Relaxed structures from a DFT study of CH3C(CH2)OH adsorbed on Si-terminated CoSi2(111)

They can include metastable forms and reference structures, such as a clean host or a free molecule. Learned potentials proposed many of the starting structures, and made any amorphous part.

A slab (C3Co36H6OSi72), relaxed in rev-vdW-DF2 with the first 54 atoms held:
118
Lattice="11.3475 0 0 -5.6737 9.8272 0 0 0 27.5" pbc="T T F"
Si 0 2.184 6
Si 3.783 2.184 6
Si 7.565 2.184 6
Si -1.891 5.46 6
Si 1.891 5.46 6
Si 5.674 5.46 6
Si -3.782 8.735 6
Si 0 8.735 6
Si 3.783 8.735 6
Co 1.891 1.092 6.772
Co 5.674 1.092 6.772
Co 9.456 1.092 6.772
Co 0 4.368 6.772
Co 3.783 4.368 6.772
Co 7.565 4.368 6.772
Co -1.891 7.643 6.772
Co 1.891 7.643 6.772
Co 5.674 7.643 6.772
Si 0 0 7.544
Si 3.783 0 7.544
Si 7.565 0 7.544
Si -1.891 3.276 7.544
Si 1.891 3.276 7.544
Si 5.674 3.276 7.544
Si -3.783 6.552 7.544
Si 0 6.552 7.544
Si 3.783 6.552 7.544
Si 1.891 1.092 9.088
Si 5.674 1.092 9.088
Si 9.456 1.092 9.088
Si 0 4.368 9.088
Si 3.783 4.368 9.088
Si 7.565 4.368 9.088
Si -1.891 7.643 9.088
Si 1.891 7.643 9.088
Si 5.674 7.643 9.088
Co 0 0 9.861
Co 3.783 0 9.861
Co 7.565 0 9.861
Co -1.891 3.276 9.861
Co 1.891 3.276 9.861
Co 5.674 3.276 9.861
Co -3.783 6.552 9.861
Co 0 6.552 9.861
Co 3.783 6.552 9.861
Si 0 2.184 10.633
Si 3.783 2.184 10.633
Si 7.565 2.184 10.633
Si -1.891 5.46 10.633
Si 1.891 5.46 10.633
Si 5.674 5.46 10.633
Si -3.782 8.735 10.633
Si 0 8.735 10.633
Si 3.783 8.735 10.633
Si -1.856 3.258 12.191
Si 1.925 3.259 12.192
Si 5.708 3.258 12.194
Si -3.75 6.531 12.193
Si 0.033 6.536 12.186
Si 3.815 6.532 12.193
Si -5.638 9.801 12.19
Si -1.857 9.809 12.193
Si 1.927 9.807 12.194
Co 0.032 2.157 12.928
Co 3.812 2.171 12.942
Co 7.598 2.169 12.94
Co -1.861 5.444 12.942
Co 1.922 5.445 12.944
Co 5.702 5.441 12.945
Co -3.752 8.715 12.935
Co 0.032 8.721 12.942
Co 3.817 8.716 12.934
Si 1.918 1.074 13.708
Si 5.699 1.079 13.707
Si 9.482 1.075 13.709
Si 0.026 4.351 13.683
Si 3.806 4.356 13.721
Si 7.59 4.355 13.714
Si -1.862 7.628 13.708
Si 1.915 7.63 13.712
Si 5.7 7.629 13.718
Si 0.027 2.154 15.239
Si 3.816 8.718 15.246
Si 3.806 2.176 15.259
Si 7.594 2.176 15.256
Si -1.866 5.448 15.267
Si 5.697 5.448 15.264
Si 1.911 5.454 15.27
Si -3.755 8.716 15.25
Si 0.029 8.723 15.266
Co 1.915 1.071 16.009
Co 5.698 1.089 16.008
Co 9.483 1.073 16.013
Co 0.019 4.337 15.96
Co 3.801 4.364 16.03
Co 7.587 4.359 16.02
Co -1.859 7.63 16.008
Co 1.919 7.638 16.015
Co 5.7 7.632 16.026
Si -1.87 3.261 16.672
Si 1.903 3.256 16.667
Si 5.69 3.268 16.697
Si -3.757 6.548 16.695
Si 0.021 6.525 16.734
Si 3.798 6.556 16.703
Si -5.654 9.816 16.695
Si -1.872 9.816 16.674
Si 1.912 9.825 16.661
H 2.049 7.751 18.655
H 1.115 5.568 18.765
C 0.204 6.176 18.823
H -0.693 5.605 19.078
H -1.349 8.674 19.261
O 1.452 8.123 19.373
C 0.332 7.429 19.451
C -0.798 8.155 20.073
H -1.502 7.471 20.562
H -0.438 8.918 20.774

A slab (C3Co36H6OSi72), relaxed in rev-vdW-DF2 with the first 54 atoms held:
118
Lattice="11.3475 0 0 -5.6737 9.8272 0 0 0 27.5" pbc="T T F"
Si 0 2.184 6
Si 3.783 2.184 6
Si 7.565 2.184 6
Si -1.891 5.46 6
Si 1.891 5.46 6
Si 5.674 5.46 6
Si -3.782 8.735 6
Si 0 8.735 6
Si 3.783 8.735 6
Co 1.891 1.092 6.772
Co 5.674 1.092 6.772
Co 9.456 1.092 6.772
Co 0 4.368 6.772
Co 3.783 4.368 6.772
Co 7.565 4.368 6.772
Co -1.891 7.643 6.772
Co 1.891 7.643 6.772
Co 5.674 7.643 6.772
Si 0 0 7.544
Si 3.783 0 7.544
Si 7.565 0 7.544
Si -1.891 3.276 7.544
Si 1.891 3.276 7.544
Si 5.674 3.276 7.544
Si -3.783 6.552 7.544
Si 0 6.552 7.544
Si 3.783 6.552 7.544
Si 1.891 1.092 9.088
Si 5.674 1.092 9.088
Si 9.456 1.092 9.088
Si 0 4.368 9.088
Si 3.783 4.368 9.088
Si 7.565 4.368 9.088
Si -1.891 7.643 9.088
Si 1.891 7.643 9.088
Si 5.674 7.643 9.088
Co 0 0 9.861
Co 3.783 0 9.861
Co 7.565 0 9.861
Co -1.891 3.276 9.861
Co 1.891 3.276 9.861
Co 5.674 3.276 9.861
Co -3.783 6.552 9.861
Co 0 6.552 9.861
Co 3.783 6.552 9.861
Si 0 2.184 10.633
Si 3.783 2.184 10.633
Si 7.565 2.184 10.633
Si -1.891 5.46 10.633
Si 1.891 5.46 10.633
Si 5.674 5.46 10.633
Si -3.782 8.735 10.633
Si 0 8.735 10.633
Si 3.783 8.735 10.633
Si -1.864 3.262 12.189
Si 1.924 3.261 12.187
Si 5.704 3.28 12.193
Si -3.758 6.54 12.179
Si 0.028 6.537 12.189
Si 3.816 6.544 12.188
Si -5.641 9.804 12.195
Si -1.868 9.796 12.195
Si 1.926 9.808 12.19
Co 0.029 2.174 12.931
Co 3.812 2.162 12.928
Co 7.589 2.169 12.93
Co -1.867 5.447 12.94
Co 1.918 5.449 12.936
Co 0.036 8.716 12.931
Co 3.812 8.723 12.942
Co 5.701 5.469 12.975
Co -3.763 8.71 12.965
Si 1.914 1.076 13.702
Si 5.697 1.074 13.696
Si 9.479 1.084 13.697
Si 0.022 4.359 13.694
Si 3.806 4.356 13.675
Si 7.586 4.36 13.687
Si -1.868 7.629 13.697
Si 1.921 7.626 13.717
Si 5.688 7.643 13.772
Si 0.024 2.196 15.232
Si 3.812 2.151 15.237
Si 7.581 2.171 15.24
Si 1.894 5.435 15.245
Si 0.036 8.706 15.243
Si 3.786 8.743 15.249
Si -1.858 5.439 15.257
Si 5.698 5.507 15.303
Si -3.789 8.685 15.299
Co 1.921 1.077 16.004
Co 5.7 1.062 15.999
Co 9.465 1.092 16.003
Co 3.799 4.338 15.952
Co 0.018 4.355 16.005
Co 7.579 4.358 15.971
Co -1.867 7.622 15.987
Co 1.936 7.62 16.035
Co 5.612 7.704 16.19
Si 0.017 0.093 16.613
Si 5.684 3.246 16.633
Si -1.888 3.271 16.674
Si 1.914 3.264 16.669
Si 0.021 6.548 16.688
Si 3.757 6.478 16.701
Si -1.865 9.812 16.66
Si 1.897 9.817 16.687
Si -3.723 6.512 16.755
C 5.547 7.387 18.226
H 4.895 5.356 18.417
O 4.472 6.25 18.438
C 6.936 6.842 18.527
H -3.808 7.648 18.977
H 4.05 8.791 18.965
H 6.955 5.983 19.221
C 5.055 8.42 19.219
H 5.742 9.28 19.238
H 5.025 7.982 20.233

A slab (C3Co36H6OSi72), relaxed in rev-vdW-DF2 with the first 54 atoms held:
118
Lattice="11.3475 0 0 -5.6737 9.8272 0 0 0 27.5" pbc="T T F"
Si 0 2.184 6
Si 3.783 2.184 6
Si 7.565 2.184 6
Si -1.891 5.46 6
Si 1.891 5.46 6
Si 5.674 5.46 6
Si -3.782 8.735 6
Si 0 8.735 6
Si 3.783 8.735 6
Co 1.891 1.092 6.772
Co 5.674 1.092 6.772
Co 9.456 1.092 6.772
Co 0 4.368 6.772
Co 3.783 4.368 6.772
Co 7.565 4.368 6.772
Co -1.891 7.643 6.772
Co 1.891 7.643 6.772
Co 5.674 7.643 6.772
Si 0 0 7.544
Si 3.783 0 7.544
Si 7.565 0 7.544
Si -1.891 3.276 7.544
Si 1.891 3.276 7.544
Si 5.674 3.276 7.544
Si -3.783 6.552 7.544
Si 0 6.552 7.544
Si 3.783 6.552 7.544
Si 1.891 1.092 9.088
Si 5.674 1.092 9.088
Si 9.456 1.092 9.088
Si 0 4.368 9.088
Si 3.783 4.368 9.088
Si 7.565 4.368 9.088
Si -1.891 7.643 9.088
Si 1.891 7.643 9.088
Si 5.674 7.643 9.088
Co 0 0 9.861
Co 3.783 0 9.861
Co 7.565 0 9.861
Co -1.891 3.276 9.861
Co 1.891 3.276 9.861
Co 5.674 3.276 9.861
Co -3.783 6.552 9.861
Co 0 6.552 9.861
Co 3.783 6.552 9.861
Si 0 2.184 10.633
Si 3.783 2.184 10.633
Si 7.565 2.184 10.633
Si -1.891 5.46 10.633
Si 1.891 5.46 10.633
Si 5.674 5.46 10.633
Si -3.782 8.735 10.633
Si 0 8.735 10.633
Si 3.783 8.735 10.633
Si 3.753 6.508 12.146
Si 0.024 0.035 12.155
Si 7.546 0.005 12.182
Si 5.693 3.247 12.186
Si -1.852 3.268 12.196
Si 1.923 3.262 12.201
Si -3.717 6.523 12.166
Si 0.034 6.541 12.199
Si -1.886 9.805 12.203
Co 7.584 2.183 12.935
Co 5.694 5.428 12.925
Co 3.75 8.746 12.894
Co 0.034 2.174 12.984
Co 3.806 2.168 12.955
Co 1.911 5.443 12.973
Co -1.852 5.454 12.965
Co -3.787 8.709 13.018
Co 0.006 8.723 12.959
Si 5.618 7.628 13.297
Si 1.924 1.098 13.75
Si 5.695 1.085 13.725
Si 9.467 1.088 13.672
Si 0.03 4.361 13.742
Si 3.804 4.354 13.73
Si 7.596 4.357 13.691
Si 1.905 7.64 13.72
Si -1.859 7.632 13.751
Si 7.628 2.187 15.248
Si 5.737 5.406 15.243
Si 3.853 8.746 15.215
Si 0.083 2.194 15.322
Si 3.835 2.213 15.285
Si -1.803 5.459 15.287
Si 1.957 5.461 15.298
Si 0.075 8.717 15.284
Si -3.595 8.826 15.345
Co 5.866 7.665 15.412
Co 5.737 1.097 16.03
Co 9.535 1.085 15.957
Co 7.636 4.375 15.999
Co 2.025 7.639 16.034
Co 1.955 1.12 16.078
Co 0.068 4.378 16.053
Co 3.862 4.425 16.053
Co -1.813 7.633 16.089
Si -3.794 6.577 16.594
Si 7.625 0.014 16.653
Si -1.854 3.258 16.678
Si 1.985 3.3 16.738
Si 5.738 3.274 16.696
Si 0.101 6.588 16.728
Si 4.069 6.694 16.681
Si 5.726 9.673 16.676
Si 3.869 0.028 16.761
O 6.432 6.612 18.31
C 5.056 7.28 18.337
C 5.35 8.786 18.383
H 6.3 5.645 18.455
H 4.469 9.297 18.802
H -5.159 8.962 19.081
H 4.269 5.684 19.591
C 4.39 6.78 19.609
H 3.384 7.219 19.681
H 4.967 7.068 20.503

A slab (C3Co36H6OSi72), relaxed in rev-vdW-DF2 with the first 54 atoms held:
118
Lattice="11.3475 0 0 -5.6737 9.8272 0 0 0 27.5" pbc="T T F"
Si 0 2.184 6
Si 3.783 2.184 6
Si 7.565 2.184 6
Si -1.891 5.46 6
Si 1.891 5.46 6
Si 5.674 5.46 6
Si -3.782 8.735 6
Si 0 8.735 6
Si 3.783 8.735 6
Co 1.891 1.092 6.772
Co 5.674 1.092 6.772
Co 9.456 1.092 6.772
Co 0 4.368 6.772
Co 3.783 4.368 6.772
Co 7.565 4.368 6.772
Co -1.891 7.643 6.772
Co 1.891 7.643 6.772
Co 5.674 7.643 6.772
Si 0 0 7.544
Si 3.783 0 7.544
Si 7.565 0 7.544
Si -1.891 3.276 7.544
Si 1.891 3.276 7.544
Si 5.674 3.276 7.544
Si -3.783 6.552 7.544
Si 0 6.552 7.544
Si 3.783 6.552 7.544
Si 1.891 1.092 9.088
Si 5.674 1.092 9.088
Si 9.456 1.092 9.088
Si 0 4.368 9.088
Si 3.783 4.368 9.088
Si 7.565 4.368 9.088
Si -1.891 7.643 9.088
Si 1.891 7.643 9.088
Si 5.674 7.643 9.088
Co 0 0 9.861
Co 3.783 0 9.861
Co 7.565 0 9.861
Co -1.891 3.276 9.861
Co 1.891 3.276 9.861
Co 5.674 3.276 9.861
Co -3.783 6.552 9.861
Co 0 6.552 9.861
Co 3.783 6.552 9.861
Si 0 2.184 10.633
Si 3.783 2.184 10.633
Si 7.565 2.184 10.633
Si -1.891 5.46 10.633
Si 1.891 5.46 10.633
Si 5.674 5.46 10.633
Si -3.782 8.735 10.633
Si 0 8.735 10.633
Si 3.783 8.735 10.633
Si -1.858 3.257 12.193
Si 1.923 3.255 12.194
Si 5.709 3.255 12.195
Si -3.747 6.53 12.192
Si 0.035 6.53 12.186
Si 3.816 6.532 12.194
Si -5.646 9.81 12.189
Si -1.857 9.806 12.191
Si 1.925 9.809 12.194
Co 0.027 2.164 12.933
Co 3.814 2.163 12.939
Co 7.595 2.168 12.946
Co -1.859 5.439 12.945
Co 1.924 5.44 12.941
Co 5.707 5.44 12.942
Co -3.759 8.72 12.927
Co 0.034 8.718 12.942
Co 3.812 8.72 12.935
Si 1.913 1.078 13.707
Si 5.7 1.077 13.714
Si 9.481 1.076 13.72
Si 0.027 4.354 13.712
Si 3.808 4.351 13.707
Si 7.593 4.354 13.722
Si -1.868 7.63 13.682
Si 1.914 7.625 13.708
Si 5.696 7.629 13.708
Si 0.019 2.164 15.246
Si -3.77 8.727 15.239
Si 3.803 8.722 15.25
Si 3.813 2.164 15.255
Si 7.596 2.169 15.266
Si -1.855 5.447 15.271
Si 1.916 5.441 15.265
Si 5.706 5.443 15.26
Si 0.027 8.72 15.267
Co 1.91 1.078 16.009
Co 5.702 1.079 16.021
Co 9.481 1.075 16.029
Co 0.027 4.347 16.015
Co 3.814 4.349 16.008
Co 7.599 4.354 16.031
Co -1.88 7.643 15.96
Co 1.91 7.623 16.008
Co 5.692 7.633 16.01
Si -1.859 3.262 16.704
Si 1.915 3.257 16.661
Si 5.695 3.267 16.697
Si 0.004 6.547 16.734
Si 3.8 6.543 16.672
Si -3.769 6.551 16.67
Si -5.654 9.816 16.696
Si -1.879 9.818 16.672
Si 1.912 9.806 16.694
H 0.065 4.179 18.658
H -1.373 6.065 18.761
C -0.397 6.56 18.824
H -0.454 7.622 19.079
H 2.581 6.599 19.291
O 0.682 4.516 19.377
C 0.629 5.833 19.455
C 1.816 6.456 20.083
H 1.585 7.442 20.503
H 2.248 5.794 20.844

A slab (C3Co36H6OSi72), relaxed in rev-vdW-DF2 with the first 54 atoms held:
118
Lattice="11.3475 0 0 -5.6737 9.8272 0 0 0 27.5" pbc="T T F"
Si 0 2.184 6
Si 3.783 2.184 6
Si 7.565 2.184 6
Si -1.891 5.46 6
Si 1.891 5.46 6
Si 5.674 5.46 6
Si -3.782 8.735 6
Si 0 8.735 6
Si 3.783 8.735 6
Co 1.891 1.092 6.772
Co 5.674 1.092 6.772
Co 9.456 1.092 6.772
Co 0 4.368 6.772
Co 3.783 4.368 6.772
Co 7.565 4.368 6.772
Co -1.891 7.643 6.772
Co 1.891 7.643 6.772
Co 5.674 7.643 6.772
Si 0 0 7.544
Si 3.783 0 7.544
Si 7.565 0 7.544
Si -1.891 3.276 7.544
Si 1.891 3.276 7.544
Si 5.674 3.276 7.544
Si -3.783 6.552 7.544
Si 0 6.552 7.544
Si 3.783 6.552 7.544
Si 1.891 1.092 9.088
Si 5.674 1.092 9.088
Si 9.456 1.092 9.088
Si 0 4.368 9.088
Si 3.783 4.368 9.088
Si 7.565 4.368 9.088
Si -1.891 7.643 9.088
Si 1.891 7.643 9.088
Si 5.674 7.643 9.088
Co 0 0 9.861
Co 3.783 0 9.861
Co 7.565 0 9.861
Co -1.891 3.276 9.861
Co 1.891 3.276 9.861
Co 5.674 3.276 9.861
Co -3.783 6.552 9.861
Co 0 6.552 9.861
Co 3.783 6.552 9.861
Si 0 2.184 10.633
Si 3.783 2.184 10.633
Si 7.565 2.184 10.633
Si -1.891 5.46 10.633
Si 1.891 5.46 10.633
Si 5.674 5.46 10.633
Si -3.782 8.735 10.633
Si 0 8.735 10.633
Si 3.783 8.735 10.633
Si 5.708 3.25 12.19
Si -1.858 3.258 12.193
Si 1.927 3.256 12.194
Si -3.749 6.535 12.193
Si 0.034 6.534 12.194
Si 3.818 6.533 12.191
Si -5.641 9.812 12.186
Si -1.859 9.808 12.193
Si 1.924 9.806 12.193
Co 0.032 2.17 12.942
Co 3.816 2.164 12.934
Co 7.595 2.163 12.935
Co -1.862 5.446 12.942
Co 1.924 5.444 12.94
Co 5.705 5.432 12.928
Co -3.752 8.721 12.944
Co 0.028 8.717 12.945
Co 3.812 8.72 12.942
Si 1.914 1.078 13.712
Si 5.699 1.077 13.718
Si 9.485 1.077 13.707
Si 7.591 4.35 13.708
Si 0.025 4.355 13.707
Si 3.808 4.35 13.709
Si -1.869 7.632 13.721
Si 1.915 7.631 13.714
Si 5.699 7.626 13.683
Si 3.814 2.166 15.246
Si 5.699 5.43 15.239
Si 0.028 2.171 15.266
Si 7.591 2.164 15.25
Si -1.869 5.452 15.259
Si 1.919 5.452 15.256
Si -3.764 8.73 15.27
Si 0.023 8.724 15.264
Si 3.807 8.723 15.267
Co 1.917 1.086 16.017
Co 5.699 1.08 16.027
Co 9.487 1.078 16.007
Co 3.808 4.349 16.013
Co 7.588 4.347 16.009
Co 0.023 4.365 16.007
Co -1.874 7.64 16.03
Co 1.912 7.635 16.02
Co 5.692 7.612 15.96
Si 3.797 0.005 16.703
Si -1.873 3.265 16.674
Si 1.911 3.273 16.661
Si 5.693 3.265 16.695
Si -3.771 6.532 16.667
Si 0.015 6.544 16.696
Si 3.803 6.536 16.671
Si -5.654 9.799 16.734
Si 1.916 9.823 16.695
H 2.022 1.219 18.657
H -4.559 8.85 18.766
C 5.871 9.447 18.821
H 4.98 8.866 19.074
H 9.94 2.069 19.255
O 1.419 1.583 19.375
C 0.309 0.874 19.452
C -0.833 1.583 20.072
H 9.833 0.891 20.58
H -0.487 2.37 20.752
